Relaxed structures from a DFT study of Mo(cyclo[CCHCHCHCHCH]) adsorbed on Mo(321) precovered with 7.2 C per nm²

They can include metastable forms and reference structures, such as a clean host or a free molecule. Learned potentials proposed many of the starting structures, and made any amorphous part.

A slab (C14H5Mo67), relaxed in rev-vdW-DF2 with the first 30 atoms held:
86
Lattice="9.9571 0 0 -1.9914 11.1768 0 0 0 25" pbc="T T F"
Mo 0 0 6
Mo 7.966 1.863 6
Mo 5.974 3.726 6
Mo 3.983 5.588 6
Mo 1.991 7.451 6
Mo 0 9.314 6
Mo 2.987 0.532 6.841
Mo 0.996 2.395 6.841
Mo 8.961 4.258 6.841
Mo 6.97 6.121 6.841
Mo 4.978 7.983 6.841
Mo 2.987 9.846 6.841
Mo 5.974 1.065 7.683
Mo 3.983 2.927 7.683
Mo 1.991 4.79 7.683
Mo 0 6.653 7.683
Mo 7.966 8.516 7.683
Mo 5.974 10.379 7.683
Mo 8.961 1.597 8.525
Mo 6.97 3.46 8.525
Mo 4.978 5.322 8.525
Mo 2.987 7.185 8.525
Mo 0.996 9.048 8.525
Mo -0.996 10.911 8.525
Mo 3.983 0.266 9.366
Mo 1.991 2.129 9.366
Mo 0 3.992 9.366
Mo 7.966 5.854 9.366
Mo 5.974 7.717 9.366
Mo 3.983 9.58 9.366
Mo 4.948 2.667 10.136
Mo 6.99 0.782 10.176
Mo 2.965 4.5 10.204
Mo 0.965 6.37 10.205
Mo -0.982 8.22 10.186
Mo 6.993 10.112 10.204
Mo 8.019 3.176 11.009
Mo 4.007 6.918 10.992
Mo 1.988 8.766 11.042
Mo 0.06 1.33 11.063
Mo 6.017 5.075 11.08
Mo 0.056 10.65 11.07
Mo 7.065 7.44 11.893
Mo 5.016 9.313 11.917
Mo 3.03 11.136 11.869
Mo 3.029 1.822 12.028
Mo 0.988 3.691 11.977
Mo 8.93 5.556 11.998
Mo 5.94 2.404 12.512
Mo 8.089 9.786 12.624
Mo 4.069 4.301 12.707
Mo 2.044 6.08 12.699
Mo 8.008 0.526 12.77
Mo 0.062 7.943 12.844
Mo 5.002 6.9 13.477
Mo 2.793 8.46 13.538
Mo 0.698 1.173 13.649
Mo 8.394 3.094 13.644
Mo 1.062 10.536 13.673
C 8.137 5.003 14.046
C 4.639 8.959 14.084
C 2.698 1.35 14.236
C 0.35 3.183 14.202
Mo 4.063 10.971 14.204
C 6.89 1.75 14.306
C 7.378 10.949 14.298
Mo 2.314 3.397 14.435
Mo 0.291 5.33 14.445
Mo 6.051 4.742 14.508
Mo 7.909 6.899 14.46
Mo 4.618 2.003 14.568
Mo 6.497 9.14 14.574
C 4.206 4.015 15.104
Mo 3.149 5.876 15.057
C -0.032 7.443 15.071
C -0.287 8.891 15.133
C 6.072 6.742 15.23
H -1.316 9.261 15.331
C 2.047 9.353 15.627
C 2.332 7.869 15.71
C 0.677 9.798 15.714
C 1.168 6.932 15.837
H 2.778 9.96 16.189
H 0.361 10.571 16.417
H 3.145 7.712 16.461
H 0.928 6.634 16.876

A slab (C14H5Mo67), relaxed in rev-vdW-DF2 with the first 30 atoms held:
86
Lattice="9.9571 0 0 -1.9914 11.1768 0 0 0 25" pbc="T T F"
Mo 0 0 6
Mo 7.966 1.863 6
Mo 5.974 3.726 6
Mo 3.983 5.588 6
Mo 1.991 7.451 6
Mo 0 9.314 6
Mo 2.987 0.532 6.841
Mo 0.996 2.395 6.841
Mo 8.961 4.258 6.841
Mo 6.97 6.121 6.841
Mo 4.978 7.983 6.841
Mo 2.987 9.846 6.841
Mo 5.974 1.065 7.683
Mo 3.983 2.927 7.683
Mo 1.991 4.79 7.683
Mo 0 6.653 7.683
Mo 7.966 8.516 7.683
Mo 5.974 10.379 7.683
Mo 8.961 1.597 8.525
Mo 6.97 3.46 8.525
Mo 4.978 5.322 8.525
Mo 2.987 7.185 8.525
Mo 0.996 9.048 8.525
Mo -0.996 10.911 8.525
Mo 3.983 0.266 9.366
Mo 1.991 2.129 9.366
Mo 0 3.992 9.366
Mo 7.966 5.854 9.366
Mo 5.974 7.717 9.366
Mo 3.983 9.58 9.366
Mo 6.958 0.788 10.121
Mo 4.951 2.658 10.162
Mo 2.96 4.494 10.217
Mo 0.97 6.377 10.205
Mo -0.969 8.236 10.208
Mo 7.017 10.097 10.207
Mo 8.011 3.178 11.005
Mo 6.021 5.045 11.039
Mo 3.991 6.901 10.965
Mo 0.068 1.322 11.072
Mo 2.009 8.778 11.11
Mo 0.05 10.64 11.081
Mo 5.011 9.262 11.796
Mo 7.052 7.456 11.859
Mo 0.981 3.689 11.99
Mo 8.931 5.591 11.983
Mo 3.067 11.149 12.013
Mo 3.043 1.807 12.058
Mo 7.961 0.469 12.563
Mo 5.973 2.416 12.581
Mo 4.043 4.272 12.686
Mo 2.036 6.102 12.696
Mo 0.088 7.981 12.848
Mo 8.038 9.794 12.764
Mo 4.983 6.715 13.362
Mo 3.019 8.592 13.576
Mo 0.909 10.509 13.638
Mo 0.563 1.179 13.717
Mo 8.352 3.233 13.651
C 4.278 10.368 13.682
C 8.111 5.158 14.002
C 2.615 1.305 14.243
C 0.3 3.22 14.228
Mo 5.906 9.124 14.291
Mo 2.267 3.367 14.425
Mo 0.286 5.384 14.44
Mo 7.867 7.021 14.411
C 7.096 10.942 14.382
Mo 4.583 2.093 14.628
C 6.622 2.682 14.706
Mo 6.037 4.701 14.678
Mo 7.199 0.714 14.807
Mo 3.108 5.916 15.028
C -0.008 7.469 15.023
C 5.993 7.172 15.133
C 4.109 4.068 15.155
C -0.33 8.9 15.152
H -1.369 9.226 15.327
C 2.032 9.381 15.58
C 2.357 7.919 15.697
C 0.649 9.799 15.702
C 1.187 6.971 15.807
H 2.765 10.046 16.048
H 0.348 10.59 16.391
H 3.127 7.769 16.493
H 0.941 6.699 16.851

A slab (C14H5Mo67), relaxed in rev-vdW-DF2 with the first 30 atoms held:
86
Lattice="9.9571 0 0 -1.9914 11.1768 0 0 0 25" pbc="T T F"
Mo 0 0 6
Mo 7.966 1.863 6
Mo 5.974 3.726 6
Mo 3.983 5.588 6
Mo 1.991 7.451 6
Mo 0 9.314 6
Mo 2.987 0.532 6.841
Mo 0.996 2.395 6.841
Mo 8.961 4.258 6.841
Mo 6.97 6.121 6.841
Mo 4.978 7.983 6.841
Mo 2.987 9.846 6.841
Mo 5.974 1.065 7.683
Mo 3.983 2.927 7.683
Mo 1.991 4.79 7.683
Mo 0 6.653 7.683
Mo 7.966 8.516 7.683
Mo 5.974 10.379 7.683
Mo 8.961 1.597 8.525
Mo 6.97 3.46 8.525
Mo 4.978 5.322 8.525
Mo 2.987 7.185 8.525
Mo 0.996 9.048 8.525
Mo -0.996 10.911 8.525
Mo 3.983 0.266 9.366
Mo 1.991 2.129 9.366
Mo 0 3.992 9.366
Mo 7.966 5.854 9.366
Mo 5.974 7.717 9.366
Mo 3.983 9.58 9.366
Mo 2.969 4.517 10.1
Mo 0.957 6.393 10.144
Mo 7.003 0.785 10.22
Mo 5.022 2.643 10.164
Mo -1.025 8.239 10.221
Mo 6.969 10.081 10.221
Mo 6.036 5.046 11.034
Mo 4.033 6.915 11.005
Mo 0.021 10.627 11.041
Mo 0.054 1.343 11.099
Mo 8.045 3.188 11.105
Mo 2.044 8.781 11.056
Mo 3.031 1.84 11.838
Mo 3.084 11.167 11.878
Mo 1.051 3.71 12.01
Mo 8.942 5.554 12.006
Mo 6.931 7.441 11.986
Mo 4.949 9.259 11.987
Mo 3.977 4.208 12.474
Mo 1.992 6.139 12.517
Mo 8.16 0.41 12.714
Mo 6.062 2.369 12.748
Mo 0.048 7.99 12.71
Mo 8.098 9.864 12.799
Mo 1.089 10.453 13.476
Mo 1.159 1.3 13.66
Mo 8.7 3.027 13.72
Mo 6.435 4.954 13.69
Mo 4.309 6.905 13.732
C 0.786 3.388 14.15
C 4.934 3.562 14.238
C 8.413 5.05 14.179
C 6.245 6.968 14.222
C 4.098 8.914 14.244
C 7.374 1.543 14.279
Mo 4.045 1.641 14.275
Mo 6.164 9.027 14.325
Mo 4.075 11.026 14.263
Mo 8.235 7.095 14.43
Mo 0.476 5.551 14.472
Mo 2.042 8.19 14.462
Mo 2.679 3.979 14.648
C 2.582 6.109 14.643
C 0.131 7.694 15.076
Mo -0.531 9.67 15.127
C 2.505 2.165 15.928
C 1.241 1.48 16.133
H 0.315 2.058 16.094
C 3.655 1.477 16.52
C 1.137 0.193 16.735
H 4.557 2.048 16.775
C 3.566 0.149 16.983
C 0.335 10.652 17.092
H -1.831 11.056 17.123
H 2.471 10.846 17.388
H 0.279 9.751 17.71

A slab (C14H5Mo67), relaxed in rev-vdW-DF2 with the first 30 atoms held:
86
Lattice="9.9571 0 0 -1.9914 11.1768 0 0 0 25" pbc="T T F"
Mo 0 0 6
Mo 7.966 1.863 6
Mo 5.974 3.726 6
Mo 3.983 5.588 6
Mo 1.991 7.451 6
Mo 0 9.314 6
Mo 2.987 0.532 6.841
Mo 0.996 2.395 6.841
Mo 8.961 4.258 6.841
Mo 6.97 6.121 6.841
Mo 4.978 7.983 6.841
Mo 2.987 9.846 6.841
Mo 5.974 1.065 7.683
Mo 3.983 2.927 7.683
Mo 1.991 4.79 7.683
Mo 0 6.653 7.683
Mo 7.966 8.516 7.683
Mo 5.974 10.379 7.683
Mo 8.961 1.597 8.525
Mo 6.97 3.46 8.525
Mo 4.978 5.322 8.525
Mo 2.987 7.185 8.525
Mo 0.996 9.048 8.525
Mo -0.996 10.911 8.525
Mo 3.983 0.266 9.366
Mo 1.991 2.129 9.366
Mo 0 3.992 9.366
Mo 7.966 5.854 9.366
Mo 5.974 7.717 9.366
Mo 3.983 9.58 9.366
Mo 2.971 4.521 10.143
Mo 6.959 10.105 10.135
Mo 6.959 0.795 10.221
Mo 4.996 2.642 10.202
Mo 0.991 6.377 10.234
Mo -0.981 8.232 10.195
Mo 0.048 1.364 11.037
Mo 6.01 5.033 11.029
Mo 4.024 6.945 11.023
Mo 0.035 10.614 11.031
Mo 8.011 3.193 11.101
Mo 2.049 8.783 11.116
Mo 6.978 7.414 11.829
Mo 3 1.816 11.85
Mo 1.047 3.764 12.009
Mo 8.961 5.541 11.979
Mo 5.016 9.32 11.991
Mo 3.01 11.123 12.013
Mo 8.162 0.515 12.637
Mo 3.962 4.261 12.567
Mo 7.941 9.826 12.617
Mo 2.203 6.152 12.724
Mo 0.064 7.859 12.739
Mo 6.016 2.299 12.814
Mo 1.061 1.393 13.475
Mo 5.038 7 13.498
Mo 0.571 10.396 13.614
Mo 8.657 3.078 13.75
Mo 6.426 4.741 13.669
Mo 2.69 8.741 13.85
Mo 3.96 1.621 14.222
Mo 7.884 7.096 14.231
C -0.97 9.06 14.181
C 0.693 3.316 14.262
C 4.717 8.907 14.28
C 7.468 1.579 14.357
C 4.916 3.523 14.362
C 8.311 5.054 14.356
Mo 0.343 5.398 14.414
C 2.432 10.764 14.388
Mo 4.43 10.994 14.419
C 1.513 7.164 14.461
Mo 2.63 3.765 14.596
Mo 6.654 9.271 14.774
Mo 0.143 8.162 15.598
C 8.007 8.943 16.57
H -0.999 10.917 16.568
H 7.517 6.809 16.76
C 8.278 7.582 16.939
C -0.908 9.878 16.896
C 0.302 9.498 17.548
C -0.48 7.184 17.628
H 1.071 10.248 17.735
H -0.342 6.138 17.903
C 0.505 8.153 17.94
H 1.44 7.856 18.415

A slab (C14H5Mo67), relaxed in rev-vdW-DF2 with the first 30 atoms held:
86
Lattice="9.9571 0 0 -1.9914 11.1768 0 0 0 25" pbc="T T F"
Mo 0 0 6
Mo 7.966 1.863 6
Mo 5.974 3.726 6
Mo 3.983 5.588 6
Mo 1.991 7.451 6
Mo 0 9.314 6
Mo 2.987 0.532 6.841
Mo 0.996 2.395 6.841
Mo 8.961 4.258 6.841
Mo 6.97 6.121 6.841
Mo 4.978 7.983 6.841
Mo 2.987 9.846 6.841
Mo 5.974 1.065 7.683
Mo 3.983 2.927 7.683
Mo 1.991 4.79 7.683
Mo 0 6.653 7.683
Mo 7.966 8.516 7.683
Mo 5.974 10.379 7.683
Mo 8.961 1.597 8.525
Mo 6.97 3.46 8.525
Mo 4.978 5.322 8.525
Mo 2.987 7.185 8.525
Mo 0.996 9.048 8.525
Mo -0.996 10.911 8.525
Mo 3.983 0.266 9.366
Mo 1.991 2.129 9.366
Mo 0 3.992 9.366
Mo 7.966 5.854 9.366
Mo 5.974 7.717 9.366
Mo 3.983 9.58 9.366
Mo 2.968 4.536 10.123
Mo 6.979 0.783 10.218
Mo 5.014 2.644 10.176
Mo 0.966 6.371 10.178
Mo -1.032 8.236 10.191
Mo 6.964 10.075 10.207
Mo 6.054 5.055 11.013
Mo 2.014 8.786 10.964
Mo 0.071 1.343 11.062
Mo 8.046 3.179 11.079
Mo 4.034 6.93 11.067
Mo 0.044 10.62 11.072
Mo 3.024 1.848 11.836
Mo 4.996 0.009 11.939
Mo 1.065 3.739 11.976
Mo 8.961 5.55 11.989
Mo 6.923 7.417 12.01
Mo 4.966 9.271 11.993
Mo 4.006 4.276 12.491
Mo 8.179 0.446 12.66
Mo 2.059 6.195 12.661
Mo -0.003 7.937 12.664
Mo 8.059 9.819 12.711
Mo 6.056 2.39 12.795
Mo 1.085 1.288 13.505
Mo 2.512 8.907 13.505
Mo 8.692 3.021 13.682
Mo 6.441 5.004 13.686
Mo 4.188 6.857 14.131
C 6.323 6.969 14.113
C 2.273 10.849 14.077
Mo 4.011 1.679 14.164
C 0.771 3.219 14.22
C 8.366 5.035 14.224
C 7.477 1.565 14.345
C 4.971 3.599 14.277
C 4.377 8.952 14.293
Mo 0.297 10.295 14.32
Mo 4.322 11.057 14.334
Mo 0.394 5.255 14.392
Mo 2.695 3.944 14.537
Mo 8.425 7.16 14.504
Mo 6.378 8.921 14.474
C 2.392 6.003 14.949
Mo 1.158 7.617 15.319
C 8.257 9.318 15.62
H 9.883 0.329 15.735
C -1.317 10.712 15.867
C -0.966 8.285 16.433
C -0.066 11.003 16.478
H 2.192 0.855 16.731
C 0.825 9.924 16.75
H 8.379 7.536 16.967
C 0.308 8.596 17.052
H 1.827 10.179 17.102
H 0.594 8.091 17.984

A slab (C8Mo66), relaxed in rev-vdW-DF2 with the first 30 atoms held:
74
Lattice="9.9571 0 0 -1.9914 11.1768 0 0 0 25" pbc="T T F"
Mo 0 0 6
Mo 7.966 1.863 6
Mo 5.974 3.726 6
Mo 3.983 5.588 6
Mo 1.991 7.451 6
Mo 0 9.314 6
Mo 2.987 0.532 6.841
Mo 0.996 2.395 6.841
Mo 8.961 4.258 6.841
Mo 6.97 6.121 6.841
Mo 4.978 7.983 6.841
Mo 2.987 9.846 6.841
Mo 5.974 1.065 7.683
Mo 3.983 2.927 7.683
Mo 1.991 4.79 7.683
Mo 0 6.653 7.683
Mo 7.966 8.516 7.683
Mo 5.974 10.379 7.683
Mo 8.961 1.597 8.525
Mo 6.97 3.46 8.525
Mo 4.978 5.322 8.525
Mo 2.987 7.185 8.525
Mo 0.996 9.048 8.525
Mo -0.996 10.911 8.525
Mo 3.983 0.266 9.366
Mo 1.991 2.129 9.366
Mo 0 3.992 9.366
Mo 7.966 5.854 9.366
Mo 5.974 7.717 9.366
Mo 3.983 9.58 9.366
Mo 6.968 0.789 10.119
Mo 4.955 2.674 10.163
Mo 2.959 4.499 10.204
Mo 0.981 6.357 10.233
Mo -0.969 8.225 10.217
Mo 7.023 10.086 10.2
Mo 8.041 3.183 11.002
Mo 3.974 6.894 10.984
Mo 0.077 1.313 11.081
Mo 6.016 5.04 11.05
Mo 2.013 8.775 11.082
Mo 0.065 10.647 11.092
Mo 4.994 9.286 11.818
Mo 6.992 7.437 11.87
Mo 5.052 0.011 11.98
Mo 3.043 1.861 12.022
Mo 1.015 3.693 12.005
Mo 8.939 5.572 11.991
Mo 7.99 0.443 12.547
Mo 6.042 2.418 12.557
Mo 2.022 6.128 12.729
Mo 4.019 4.294 12.752
Mo 0.084 7.956 12.794
Mo 8.08 9.711 12.832
Mo 4.873 6.765 13.419
Mo 2.996 8.631 13.483
Mo 0.893 10.498 13.464
Mo 0.587 1.149 13.744
Mo 8.424 3.199 13.666
C 4.194 10.432 13.787
C 8.205 5.167 14.102
C 2.637 1.269 14.212
C 0.38 3.193 14.251
Mo 0.269 5.286 14.344
Mo 7.873 7.107 14.265
Mo 5.896 9.146 14.286
C 7.146 10.904 14.376
Mo 4.671 1.906 14.53
Mo 2.386 3.299 14.469
Mo 6.102 4.643 14.5
C 6.686 2.646 14.694
Mo 7.269 0.698 14.828
C 4.224 3.986 14.961
C 6.028 7.075 15.03
